Relaxed surfaces of Hg2Sc6N3S2 (P-3m1)

Miller indices refer to the conventional cell with roughly a = 3.3 Å, c = 21.0 Å. A slab's termination, or an adsorbate's site, needn't be the most stable one. Unless it was free, the lattice is the bulk crystal's, which may come from another functional.

A (01-11) slab (8 Hg, 12 N, 8 S and 24 Sc atoms), relaxed in r2SCAN:
52
Lattice="3.3345 0 0 -1.6673 21.4008 0 0 0 28.0933" pbc="T T F"
S 1.667 13.629 7.364
Sc 0 15.387 8.356
Sc 0 12.177 8.753
N 1.667 16.636 9.113
Hg 1.667 1.326 9.196
N 1.667 11.139 9.795
Sc 0 17.973 9.865
Sc 0 3.638 9.966
Hg 1.667 20.395 10.243
S 0 14.009 10.433
N 1.667 4.877 10.641
Sc 0 10.047 10.842
Sc 1.667 15.833 11.193
Sc 0 6.211 11.362
S 1.667 8.202 11.645
Sc 1.667 12.437 11.628
N 0 17.121 11.918
Hg 0 1.663 12.108
N 0 11.32 12.607
Sc 1.667 18.45 12.644
Sc 1.667 4.04 12.692
Hg 0 20.826 13.123
N 0 5.424 13.366
S 1.667 14.369 13.361
Sc 1.667 10.247 13.661
Sc 0 16.242 13.993
Sc 1.667 6.718 14.1
Sc 0 12.713 14.432
S 0 8.591 14.732
N 1.667 17.535 14.728
Hg 1.667 2.134 14.97
Sc 0 4.509 15.449
Sc 0 18.92 15.401
N 1.667 11.639 15.486
Hg 1.667 21.297 15.985
N 1.667 5.838 16.175
S 0 14.757 16.448
Sc 0 10.522 16.465
Sc 1.667 16.748 16.731
Sc 0 7.127 16.901
Sc 1.667 12.912 17.251
N 0 18.082 17.452
S 1.667 8.95 17.661
Hg 0 2.564 17.85
Sc 1.667 19.321 18.127
Sc 1.667 4.987 18.228
N 0 11.821 18.298
Hg 1.667 0.233 18.897
N 0 6.324 18.98
Sc 1.667 10.783 19.34
Sc 1.667 7.572 19.738
S 0 9.33 20.729

A (0001) slab (2 Hg, 3 N, 2 S and 6 Sc atoms), relaxed in r2SCAN:
13
Lattice="3.3345 0 0 -1.6673 2.8878 0 0 0 33.6614" pbc="T T F"
Hg 0 1.925 7.457
Sc 1.667 0.963 9.755
N 0 0 10.959
Sc 0 1.925 12.114
S 1.667 0.963 13.892
Sc 0 1.925 15.633
N 0 0 16.831
Sc 1.667 0.963 18.029
S 0 1.925 19.769
Sc 1.667 0.963 21.547
N 0 0 22.702
Sc 0 1.925 23.907
Hg 1.667 0.963 26.205

A (11-28) slab (16 Hg, 24 N, 16 S and 48 Sc atoms), relaxed in r2SCAN:
104
Lattice="5.7755 0 0 0 25.0511 0 0 0 26.6832" pbc="T T F"
Sc 1.201 2.03 7.707
Sc 4.616 8.974 7.874
S 3.871 6.65 7.978
Hg 2.066 24.138 7.951
S 1.892 13.517 8.212
Sc 1.189 15.872 8.225
N 2.908 2.885 8.401
N 2.913 9.727 8.631
Sc 4.586 4.103 8.681
Sc 1.238 10.938 8.899
Sc 3.887 1.136 9.042
N 2.888 16.53 9.013
Hg 3.845 20.593 9.081
Hg 4.887 23.404 9.066
Sc 1.943 7.916 9.202
Sc 4.556 17.644 9.375
N 0.025 2.209 9.498
S 0.931 5.603 9.538
Sc 3.814 14.694 9.516
N 5.763 9.004 9.734
S 4.864 12.39 9.761
Hg 1.007 19.602 9.912
N 0.004 15.818 10.041
Sc 1.903 3.208 10.259
Sc 0.951 0.263 10.419
Sc 4.826 7.055 10.524
Sc 3.895 10.007 10.49
Hg 1.838 22.474 10.538
Sc 0.954 13.867 10.784
Sc 1.916 16.809 10.896
N 2.881 1.304 11.023
S 3.853 4.706 11.053
N 2.879 8.067 11.192
S 1.933 11.485 11.274
N 2.909 14.837 11.482
Sc 4.814 2.295 11.626
Sc 0.95 9.082 11.829
Sc 3.824 24.468 11.791
Sc 1.887 6.177 11.976
Hg 3.888 18.72 11.991
Hg 4.855 21.623 11.982
Sc 4.857 15.856 12.137
Sc 3.892 12.954 12.217
N 5.752 0.43 12.431
S 0.942 3.824 12.546
N 5.773 7.196 12.623
S 4.837 10.584 12.767
N 0.017 13.964 12.856
Sc 1.907 1.423 13.038
Sc 3.856 8.187 13.248
Hg 1.969 20.697 13.208
Sc 0.953 23.599 13.187
Sc 4.808 5.324 13.435
Sc 1.935 14.963 13.496
Hg 0.919 17.865 13.475
Sc 0.98 12.088 13.645
N 2.871 24.598 13.827
S 3.826 2.927 13.916
N 2.89 6.315 14.06
S 1.945 9.687 14.137
N 2.911 13.081 14.252
Sc 4.771 0.557 14.466
Sc 3.806 22.706 14.546
Sc 1.001 7.334 14.707
Hg 3.808 16.939 14.701
Hg 4.776 19.842 14.692
Sc 1.937 4.429 14.854
Sc 4.839 14.094 14.892
Sc 3.849 11.216 15.057
N 5.754 23.725 15.201
S 0.955 2.026 15.409
N 0.008 5.444 15.491
S 4.811 8.805 15.63
N 0.007 12.207 15.66
Sc 0.972 21.753 15.787
Sc 1.934 24.695 15.899
Hg 1.05 16.088 16.145
Sc 4.768 3.504 16.194
Sc 3.837 6.456 16.159
Sc 1.937 13.248 16.264
Sc 0.985 10.303 16.424
N 2.884 22.744 16.643
Hg 1.881 18.96 16.771
S 3.799 1.121 16.922
N 2.9 4.507 16.95
S 1.957 7.908 17.146
N 2.863 11.302 17.186
Sc 4.85 23.868 17.168
Sc 4.107 20.918 17.308
Sc 0.944 5.595 17.481
Sc 4.776 12.375 17.641
Hg 3.776 15.158 17.618
Hg 4.818 17.969 17.602
N 0 22.032 17.671
Sc 1.65 2.573 17.785
Sc 4.078 9.408 18.002
N 5.751 3.784 18.052
N 5.755 10.626 18.282
Sc 1.699 22.69 18.458
S 0.995 25.045 18.471
S 4.792 6.861 18.705
Hg 0.822 14.424 18.732
Sc 4.047 4.537 18.809
Sc 1.687 11.481 18.976

A (01-13) slab (8 Hg, 12 N, 8 S and 24 Sc atoms), relaxed in r2SCAN:
52
Lattice="3.3345 0 0 -1.6673 22.9065 0 0 0 25.605" pbc="T T F"
Sc 0 11.608 7.615
Hg 0 0.46 8.085
Sc 1.667 2.917 8.244
S 0 13.999 8.294
N 0 4.251 8.603
N 1.667 11.039 8.762
Sc 1.667 5.823 8.932
S 0 7.682 8.867
Sc 1.667 15.953 8.942
N 0 17.315 9.324
Hg 0 21.253 9.476
Sc 1.667 18.806 9.73
Sc 0 10.134 10.082
Sc 1.667 12.773 10.115
Hg 1.667 1.522 10.812
Sc 0 3.983 10.771
N 1.667 5.485 11.082
S 1.667 15.052 11.265
Sc 0 6.962 11.431
N 0 11.999 11.43
Sc 0 17.036 11.541
S 1.667 8.938 11.628
N 1.667 18.482 11.931
Hg 1.667 22.382 12.147
Sc 0 19.947 12.279
Sc 1.667 11.28 12.761
Sc 0 13.811 12.844
Sc 1.667 5.144 13.326
Hg 0 2.709 13.458
N 0 6.609 13.674
S 0 16.153 13.977
Sc 1.667 8.054 14.064
N 1.667 13.092 14.175
Sc 1.667 18.128 14.174
S 0 10.038 14.34
N 0 19.606 14.523
Hg 1.667 0.662 14.793
Sc 1.667 21.107 14.834
Sc 0 12.318 15.49
Sc 1.667 14.957 15.523
Sc 0 6.285 15.875
Hg 1.667 3.838 16.129
N 1.667 7.776 16.281
Sc 0 9.138 16.663
S 1.667 17.409 16.738
Sc 0 19.268 16.673
N 0 14.052 16.843
N 1.667 20.84 17.002
S 1.667 11.092 17.311
Sc 0 22.174 17.361
Hg 0 1.724 17.52
Sc 1.667 13.482 17.99

A (01-13) slab (12 Hg, 18 N, 12 S and 36 Sc atoms), relaxed in r2SCAN:
78
Lattice="3.3345 0 0 -1.6673 22.9065 0 0 0 30.9515" pbc="T T F"
Sc 0 11.601 7.608
Hg 0 0.437 8.046
Sc 1.667 2.891 8.236
S 0 14.003 8.273
N 0 4.218 8.601
N 1.667 11.011 8.737
Sc 1.667 5.793 8.937
S 0 7.649 8.876
Sc 1.667 15.969 8.92
N 0 17.339 9.323
Hg 0 21.289 9.56
Sc 1.667 18.836 9.743
Sc 0 10.111 10.066
Sc 1.667 12.759 10.085
Hg 1.667 1.47 10.794
Sc 0 3.952 10.776
N 1.667 5.458 11.089
S 1.667 15.054 11.228
Sc 0 6.937 11.441
N 0 11.988 11.413
Sc 0 17.048 11.527
S 1.667 8.91 11.633
N 1.667 18.494 11.945
Sc 0 19.966 12.346
Hg 1.667 22.397 12.282
Sc 1.667 11.251 12.738
Sc 0 13.8 12.782
Sc 1.667 5.121 13.332
Hg 0 2.633 13.411
N 0 6.594 13.712
S 0 16.146 13.932
Sc 1.667 8.043 14.125
N 1.667 13.09 14.131
Sc 1.667 18.134 14.161
S 0 10.025 14.328
N 0 19.581 14.587
Hg 1.667 0.616 14.947
Sc 1.667 21.056 15.003
Sc 0 12.361 15.464
Sc 1.667 14.914 15.487
Sc 0 6.22 15.948
Hg 1.667 3.753 16.004
N 1.667 7.694 16.365
S 1.667 17.251 16.624
Sc 0 9.141 16.791
N 0 14.185 16.821
Sc 0 19.232 16.827
S 1.667 11.13 17.02
N 1.667 20.681 17.239
Hg 0 1.736 17.54
Sc 0 22.155 17.62
Sc 1.667 13.475 18.169
Sc 0 16.024 18.213
Sc 1.667 7.309 18.606
Hg 0 4.878 18.669
N 0 8.781 19.006
S 0 18.366 19.319
Sc 1.667 10.227 19.425
N 1.667 15.287 19.539
Sc 1.667 20.338 19.51
S 0 12.221 19.723
N 0 21.817 19.863
Sc 0 0.417 20.175
Hg 1.667 2.898 20.158
Sc 0 14.516 20.866
Sc 1.667 17.164 20.886
Sc 0 8.44 21.208
Hg 1.667 5.986 21.392
N 1.667 9.936 21.628
Sc 0 11.306 22.032
Sc 0 21.482 22.014
S 1.667 19.626 22.076
N 0 16.264 22.214
N 0 0.151 22.35
Sc 1.667 1.477 22.715
S 1.667 13.272 22.679
Hg 0 3.932 22.905
Sc 1.667 15.674 23.344

A (11-27) slab (16 Hg, 24 N, 16 S and 48 Sc atoms), relaxed in r2SCAN:
104
Lattice="5.7755 0 0 2.8878 24.2045 0 0 0 26.43" pbc="T T F"
Sc 4.619 5.952 7.625
Sc 6.993 12.857 7.563
S 1.899 10.497 7.688
Sc 4.076 23.261 7.849
S 3.871 3.639 7.862
Hg 4.805 20.353 8.191
N 2.917 6.746 8.339
N 2.925 13.537 8.296
Hg 3.922 17.572 8.301
Sc 1.243 7.969 8.53
N 5.789 24.119 8.514
Sc 4.577 1.142 8.714
Sc 4.581 14.679 8.677
Hg 6.867 16.616 8.765
Sc 3.825 11.741 8.933
Sc 1.945 4.972 9.014
Sc 6.755 22.397 9.244
S 4.869 9.46 9.31
N 5.788 12.89 9.387
Hg 7.622 19.557 9.419
S 0.929 2.683 9.484
N 5.766 6.09 9.479
N 2.902 23.493 9.65
Sc 3.896 7.132 10.179
Sc 6.732 10.994 10.235
Sc 1.928 13.921 10.161
Sc 1.894 0.338 10.348
Sc 4.827 4.192 10.385
Sc 3.814 21.609 10.664
S 1.937 8.653 10.875
N 2.911 12.004 10.881
S 3.849 1.88 11.05
N 2.88 5.241 10.992
Hg 4.866 18.795 11.085
Hg 3.852 15.918 11.221
N 5.758 22.685 11.213
Sc 4.863 13.07 11.506
Sc 0.952 6.29 11.568
Sc 3.898 10.172 11.727
Sc 7.7 23.721 11.76
Sc 1.887 3.404 11.886
Sc 6.728 20.862 12.091
N 5.798 11.217 12.304
S 4.841 7.846 12.42
Hg 7.762 18.037 12.351
N 5.774 4.459 12.472
S 0.939 1.09 12.593
Hg 6.695 15.157 12.582
N 2.867 21.903 12.669
Sc 1.948 12.258 12.867
Sc 3.857 5.486 13.037
Sc 6.76 9.401 13.212
Sc 4.791 22.93 13.218
Sc 4.807 2.641 13.393
Sc 3.828 20.073 13.563
S 1.949 7.036 13.837
N 2.909 10.428 13.761
Hg 4.856 17.174 13.848
S 3.823 0.281 14.01
N 2.889 3.668 13.958
Hg 3.789 14.294 14.079
N 5.753 21.114 14.126
Sc 4.823 11.469 14.339
Sc 1.001 4.723 14.544
Sc 3.851 8.61 14.67
Sc 7.653 22.159 14.703
Sc 1.936 1.836 14.862
Sc 6.688 19.261 14.924
N 5.793 9.646 15.217
Hg 7.699 16.413 15.209
Hg 6.685 13.536 15.345
N 5.783 2.885 15.438
S 4.815 6.246 15.38
N 2.864 20.327 15.549
S 3.839 23.678 15.555
Sc 1.962 10.722 15.766
Sc 3.837 3.935 16.045
Sc 0.994 7.788 16.082
Sc 4.819 21.337 16.195
Sc 4.767 0.994 16.251
Sc 3.848 18.41 16.269
N 2.874 8.838 16.78
S 1.959 5.443 16.946
N 2.898 2.037 16.95
Hg 3.929 12.774 17.011
N 5.763 19.441 17.043
S 6.682 22.871 17.12
Sc 4.796 9.934 17.186
Sc 0.942 3.154 17.416
Sc 7.726 20.59 17.497
Sc 4.086 6.984 17.716
Hg 4.684 15.715 17.665
Sc 6.97 17.652 17.753
Sc 1.645 0.158 17.9
N 5.763 8.212 17.916
N 5.747 1.381 18.091
Hg 1.853 14.759 18.129
N 2.851 18.794 18.134
Hg 6.746 11.978 18.239
S 4.793 4.488 18.568
Sc 1.699 9.07 18.581
S 3.876 21.834 18.742
Sc 4.045 2.175 18.805
Sc 4.558 19.474 18.867

A (01-14) slab (10 Hg, 15 N, 10 S and 30 Sc atoms), relaxed in r2SCAN:
65
Lattice="3.3345 0 0 0 24.147 0 0 0 27.2828" pbc="T T F"
Sc 1.667 9.245 7.476
S 0 13.873 7.787
Sc 1.667 15.798 8.186
Hg 0 0.202 8.536
N 0 17.277 8.488
Hg 0 21.366 8.487
Sc 1.667 2.693 8.725
S 0 7.6 8.692
Sc 1.667 18.774 8.735
N 1.667 10.655 8.823
N 0 4.103 8.941
Sc 1.667 5.619 9.155
Sc 1.667 12.711 9.476
Sc 0 10.176 10
S 1.667 15.14 10.577
Sc 0 17.161 10.692
N 1.667 18.652 10.934
Hg 1.667 22.637 10.909
N 0 12.127 11.005
Sc 0 3.995 11.153
Sc 0 20.158 11.221
N 1.667 5.54 11.319
Hg 1.667 1.492 11.369
Sc 0 7.016 11.582
S 1.667 8.989 11.583
Sc 0 14.061 12.241
Sc 1.667 11.54 12.472
S 0 16.49 13.181
Sc 1.667 18.522 13.181
Hg 0 23.985 13.367
N 0 20.007 13.458
Sc 1.667 5.394 13.579
N 1.667 13.455 13.641
Sc 1.667 21.516 13.703
N 0 6.903 13.825
Hg 0 2.925 13.916
Sc 1.667 8.388 14.102
S 0 10.42 14.101
Sc 1.667 15.37 14.811
Sc 0 12.849 15.042
S 1.667 17.921 15.7
Sc 0 19.894 15.701
Hg 1.667 1.271 15.914
N 1.667 21.369 15.964
Sc 0 6.751 16.061
Sc 0 22.915 16.13
N 1.667 8.258 16.349
N 0 14.783 16.278
Hg 1.667 4.273 16.374
Sc 0 9.749 16.591
S 1.667 11.77 16.706
Sc 0 16.734 17.282
Sc 1.667 14.199 17.807
Sc 1.667 21.291 18.128
N 0 22.806 18.342
Sc 1.667 8.135 18.548
N 1.667 16.254 18.46
Sc 1.667 0.07 18.558
S 0 19.31 18.59
Hg 0 2.561 18.747
Hg 0 5.543 18.795
N 0 9.633 18.795
Sc 1.667 11.112 19.096
S 0 13.037 19.496
Sc 1.667 17.664 19.807

A (10-15) slab (10 Hg, 15 N, 10 S and 30 Sc atoms), relaxed in r2SCAN:
65
Lattice="3.3345 0 0 1.6673 25.6541 0 0 0 26.2944" pbc="T T F"
Sc 1.667 16.453 7.841
N 3.335 3.58 7.866
Hg 3.335 21.927 8.017
S 1.667 7.083 8.141
S 1.667 13.925 8.093
Sc 3.335 11.885 8.339
N 1.667 10.482 8.486
Sc 3.335 18.923 8.466
Sc 3.335 1.783 8.555
Sc 1.667 4.458 8.583
Sc 3.335 8.877 8.551
Hg 1.667 24.413 8.748
N 3.335 16.826 9.233
N 1.667 2.098 9.957
Sc 3.335 14.785 10.085
Hg 1.667 20.334 10.499
S 3.335 5.258 10.644
N 3.335 8.77 10.744
Sc 1.667 10.285 10.691
Sc 1.667 17.278 10.697
Sc 1.667 7.217 10.817
S 3.335 12.289 10.778
Sc 1.667 0.106 10.868
Hg 3.335 22.793 11.25
Sc 3.335 2.668 11.355
N 1.667 15.219 11.568
N 3.335 0.624 12.299
Sc 1.667 13.223 12.543
Hg 3.335 18.721 12.719
Sc 3.335 15.711 13.015
S 1.667 3.617 13.086
N 1.667 7.138 13.147
Sc 3.335 8.645 13.06
Sc 3.335 5.632 13.234
S 1.667 10.66 13.209
Sc 1.667 24.22 13.279
Hg 1.667 21.21 13.575
Sc 1.667 1.054 13.751
N 3.335 13.653 13.995
N 3.335 24.712 14.726
Sc 3.335 11.608 14.939
Hg 1.667 17.138 15.044
Sc 1.667 14.171 15.427
S 3.335 1.988 15.516
Sc 1.667 7.06 15.478
Sc 1.667 3.992 15.603
N 3.335 5.507 15.551
Sc 3.335 22.653 15.597
S 3.335 9.018 15.65
Hg 3.335 19.597 15.795
Sc 1.667 25.146 16.209
N 1.667 12.179 16.337
N 1.667 23.105 17.061
Hg 3.335 15.518 17.546
Sc 3.335 5.4 17.743
Sc 1.667 9.819 17.711
Sc 3.335 12.494 17.739
N 1.667 3.795 17.808
Sc 1.667 21.008 17.828
Sc 3.335 2.392 17.955
S 1.667 0.352 18.202
S 1.667 7.194 18.153
Hg 1.667 18.004 18.277
N 3.335 10.697 18.428
Sc 3.335 23.478 18.453

A (11-26) slab (14 Hg, 21 N, 14 S and 42 Sc atoms), relaxed in r2SCAN with the first 38 atoms held:
91
Lattice="5.7755 0 0 0 23.4462 0 0 0 25.9736" pbc="T T F"
N 2.888 2.136 10.981
Sc 0.963 9.957 10.984
Sc 3.85 13.844 10.974
Hg 1.925 21.706 10.996
Sc 4.813 3.2 11.483
Sc 1.925 7.087 11.473
N 0 14.908 11.476
Hg 0.963 18.784 11.461
S 4.813 11.539 11.73
Sc 3.85 0.332 11.974
N 0 8.166 11.983
Sc 1.925 16.001 11.992
S 0.963 4.794 12.235
N 0 1.424 12.489
Sc 3.85 9.246 12.492
Sc 0.963 13.133 12.482
Hg 4.813 20.994 12.504
Sc 1.925 2.489 12.991
Sc 4.813 6.375 12.981
N 2.888 14.197 12.984
Hg 3.85 18.073 12.969
S 1.925 10.828 13.238
N 2.888 7.455 13.491
Sc 4.813 15.29 13.5
Sc 0.963 23.067 13.482
S 3.85 4.082 13.743
N 2.888 0.713 13.997
Sc 0.963 8.535 14
Sc 3.85 12.421 13.99
Hg 1.925 20.283 14.012
Sc 4.813 1.777 14.499
Sc 1.925 5.664 14.489
N 0 13.486 14.492
Hg 0.963 17.362 14.477
S 4.813 10.116 14.746
N 0 6.744 14.998
Sc 1.925 14.578 15.007
Sc 3.85 22.355 14.989
S 3.721 7.285 7.449
Sc 1.079 2.608 7.622
Sc 4.058 15.487 8.109
Hg 1.899 23.132 8.077
N 2.827 3.476 8.218
Sc 4.333 4.907 8.208
S 4.771 13.152 8.412
Hg 0.952 20.286 8.407
Sc 1.757 8.403 8.541
N 5.765 16.23 8.792
Sc 3.883 1.82 9.005
Sc 1.654 17.397 9.014
S 0.839 6.225 9.105
Hg 3.908 19.383 9.108
N 5.775 9.515 9.205
Hg 4.703 22.396 9.391
N 0.039 2.795 9.451
Sc 4.134 10.773 9.454
Sc 0.917 14.493 9.55
Sc 4.738 7.821 9.859
N 2.873 15.674 9.926
Sc 1.874 3.924 10.062
S 1.975 12.257 10.094
N 2.861 8.914 10.366
Sc 0.946 1.017 10.53
Sc 4.782 16.756 10.617
S 3.826 5.504 10.662
S 0.943 3.36 15.36
Sc 0.977 11.688 15.435
Sc 3.823 7.843 15.538
N 5.751 23.442 15.6
Sc 1.945 1.102 15.929
Sc 4.787 4.941 15.954
Hg 3.906 16.713 16.046
N 2.869 12.759 16.082
Hg 4.752 19.663 16.158
S 1.962 9.411 16.361
Sc 4.79 13.891 16.433
Sc 1.19 21.717 16.538
N 2.891 6.009 16.576
N 2.887 22.865 16.764
Sc 0.918 7.207 16.946
Sc 4.069 10.975 17.063
Hg 1.891 18.855 17.12
S 3.745 2.581 17.186
N 5.75 12.204 17.247
Sc 4.577 0.248 17.431
Hg 0.971 16.024 17.391
Sc 1.773 4.407 17.533
N 0.005 5.46 17.757
Sc 1.684 13.106 17.859
S 4.798 8.587 18.045
Sc 4.088 6.299 18.441

A (10-14) slab (14 Hg, 21 N, 14 S and 42 Sc atoms), relaxed in r2SCAN:
91
Lattice="3.3345 0 0 0 24.147 0 0 0 32.3768" pbc="T T F"
Sc 0 12.509 7.469
Sc 1.667 14.979 7.859
S 0 10.034 7.959
Hg 0 20.039 7.99
Sc 1.667 8.029 8.378
S 0 3.228 8.632
N 0 6.649 8.645
N 1.667 23.888 8.748
N 1.667 13.027 8.835
Sc 1.667 5.056 8.866
Sc 0 0.684 9.35
Sc 1.667 22.126 9.507
Hg 0 16.628 9.565
Sc 1.667 11.087 9.869
Sc 0 13.626 10.244
Hg 1.667 18.945 10.39
S 1.667 8.664 10.771
Sc 0 6.662 10.861
N 0 22.548 10.966
N 1.667 5.157 11.056
S 1.667 1.654 11.322
Sc 0 3.622 11.274
N 0 11.652 11.316
Hg 1.667 15.233 12.122
Sc 0 20.709 12.087
Sc 1.667 23.302 12.265
Sc 0 9.749 12.463
Sc 1.667 12.276 12.725
Hg 0 17.725 12.77
Sc 1.667 5.256 13.335
S 0 7.269 13.331
N 1.667 21.372 13.447
N 0 3.755 13.61
S 0 0.261 13.937
Sc 1.667 2.265 13.862
N 1.667 10.322 13.854
Sc 1.667 19.384 14.593
Hg 0 13.866 14.662
Sc 0 21.948 14.861
Sc 1.667 8.375 14.999
Hg 1.667 16.408 15.185
Sc 0 10.93 15.28
Sc 0 3.897 15.886
S 1.667 5.895 15.858
N 0 20.001 15.991
N 1.667 2.404 16.188
N 0 8.954 16.386
Sc 0 0.91 16.49
S 1.667 23.06 16.519
Sc 0 18.024 17.097
Hg 1.667 12.547 17.192
Sc 1.667 20.579 17.378
Sc 0 7.006 17.516
Hg 0 15.088 17.715
Sc 1.667 9.57 17.784
S 0 4.547 18.44
Sc 1.667 2.542 18.515
N 1.667 18.633 18.523
N 0 1.052 18.767
N 1.667 7.583 18.929
S 0 21.685 19.046
Sc 1.667 23.699 19.042
Hg 0 11.229 19.606
Sc 1.667 16.679 19.652
Sc 0 19.205 19.914
Sc 1.667 5.652 20.112
Sc 0 8.246 20.29
Hg 1.667 13.721 20.255
Sc 0 1.186 21.103
S 1.667 3.153 21.054
N 0 17.303 21.061
N 1.667 23.798 21.321
N 0 6.407 21.411
Sc 0 22.292 21.515
S 1.667 20.29 21.606
Hg 1.667 10.01 21.987
Sc 0 15.328 22.133
Sc 1.667 17.868 22.508
Hg 0 12.327 22.812
Sc 1.667 6.829 22.87
Sc 0 4.123 23.027
N 1.667 15.927 23.542
Sc 1.667 23.899 23.511
N 1.667 5.067 23.629
S 0 1.579 23.745
N 0 22.306 23.732
Sc 1.667 20.926 23.999
Hg 0 8.916 24.387
S 0 18.921 24.418
Sc 1.667 13.975 24.518
Sc 0 16.445 24.907

A (10-15) slab (10 Hg, 15 N, 10 S and 30 Sc atoms), relaxed in r2SCAN:
65
Lattice="3.3345 0 0 1.6673 25.6541 0 0 0 27.3751" pbc="T T F"
N 3.335 13.365 7.793
Sc 3.335 11.542 8.441
S 3.335 8.958 8.612
Sc 1.667 14.108 8.61
S 3.335 2.087 8.711
Hg 1.667 17.129 8.653
Sc 1.667 6.937 8.864
N 3.335 5.524 9.009
Sc 1.667 3.921 9.085
Sc 3.335 22.535 9.08
Hg 3.335 19.623 9.311
Sc 1.667 25.162 9.457
N 1.667 11.87 9.797
N 1.667 23.036 10.415
Sc 1.667 9.858 10.66
Hg 3.335 15.393 10.986
S 1.667 0.366 11.209
Sc 3.335 5.368 11.214
N 1.667 3.859 11.276
S 1.667 7.37 11.307
Sc 3.335 12.39 11.292
Sc 3.335 2.328 11.371
Sc 1.667 20.974 11.387
Hg 1.667 17.99 11.753
Sc 3.335 23.483 11.862
N 3.335 10.314 12.103
N 3.335 21.44 12.856
Sc 3.335 8.291 13.112
Hg 1.667 13.817 13.352
Sc 1.667 3.763 13.567
Sc 1.667 10.786 13.589
S 1.667 24.425 13.634
N 3.335 2.263 13.688
S 3.335 5.754 13.741
Sc 1.667 0.762 13.808
Sc 3.335 19.393 13.786
Hg 3.335 16.362 14.023
Sc 1.667 21.889 14.263
N 1.667 8.739 14.519
N 1.667 19.865 15.272
Sc 1.667 6.696 15.514
Hg 3.335 12.189 15.622
Sc 3.335 2.197 16.004
Sc 3.335 9.205 15.988
N 1.667 0.666 16.1
Sc 1.667 17.789 16.083
S 3.335 22.809 16.068
S 1.667 4.159 16.166
Sc 1.667 24.811 16.161
Hg 1.667 14.787 16.389
Sc 3.335 20.321 16.715
N 3.335 7.143 16.96
N 3.335 18.309 17.578
Sc 3.335 5.017 17.918
Hg 1.667 10.556 18.064
Sc 1.667 0.604 18.29
Sc 1.667 7.644 18.295
N 1.667 24.655 18.366
Sc 3.335 23.242 18.511
S 3.335 2.438 18.664
Hg 3.335 13.05 18.722
Sc 3.335 16.071 18.765
S 1.667 21.221 18.763
Sc 1.667 18.637 18.934
N 1.667 16.814 19.582

A (01-14) slab (10 Hg, 15 N, 10 S and 30 Sc atoms), relaxed in r2SCAN with the first 39 atoms held:
65
Lattice="3.3345 0 0 0 24.147 0 0 0 31.2402" pbc="T T F"
Sc 0 10.104 11.965
S 1.667 15.118 12.522
Sc 0 17.126 12.524
N 1.667 18.62 12.807
Hg 1.667 22.614 12.823
Sc 0 4.006 13.094
N 0 12.074 13.084
Sc 0 20.141 13.074
Hg 1.667 1.533 13.345
N 1.667 5.527 13.362
Sc 0 7.021 13.644
S 1.667 9.029 13.646
Sc 0 14.043 14.204
Sc 1.667 11.486 14.501
S 0 16.499 15.058
Sc 1.667 18.507 15.06
N 0 20.001 15.343
Hg 0 23.995 15.359
Sc 1.667 5.387 15.63
N 1.667 13.455 15.62
Sc 1.667 21.523 15.61
Hg 0 2.915 15.881
N 0 6.909 15.898
Sc 1.667 8.402 16.18
S 0 10.41 16.182
Sc 1.667 15.424 16.74
Sc 0 12.867 17.036
S 1.667 17.881 17.594
Sc 0 19.889 17.596
Hg 1.667 1.229 17.895
N 1.667 21.383 17.878
Sc 0 22.904 18.146
Sc 0 6.769 18.166
N 0 14.836 18.156
Hg 1.667 4.296 18.417
N 1.667 8.29 18.434
Sc 0 9.784 18.716
S 1.667 11.792 18.718
Sc 0 16.806 19.276
S 1.667 12.202 7.374
Sc 0 14.217 7.611
N 1.667 15.684 7.827
Hg 1.667 19.722 7.814
Sc 0 17.201 8.052
Sc 0 11.347 9.208
S 0 13.702 10.04
Sc 1.667 15.726 10.049
N 0 17.206 10.281
Hg 0 21.164 10.256
Sc 1.667 18.707 10.543
N 1.667 10.744 10.566
Sc 1.667 12.657 11.726
Sc 1.667 14.253 19.514
Sc 1.667 8.203 20.697
N 1.667 16.166 20.674
Hg 0 5.746 20.984
N 0 9.703 20.96
Sc 1.667 11.184 21.191
S 0 13.208 21.2
Sc 0 15.562 22.032
Sc 0 9.709 23.188
Hg 1.667 7.188 23.426
N 1.667 11.226 23.413
Sc 0 12.693 23.629
S 1.667 14.708 23.866
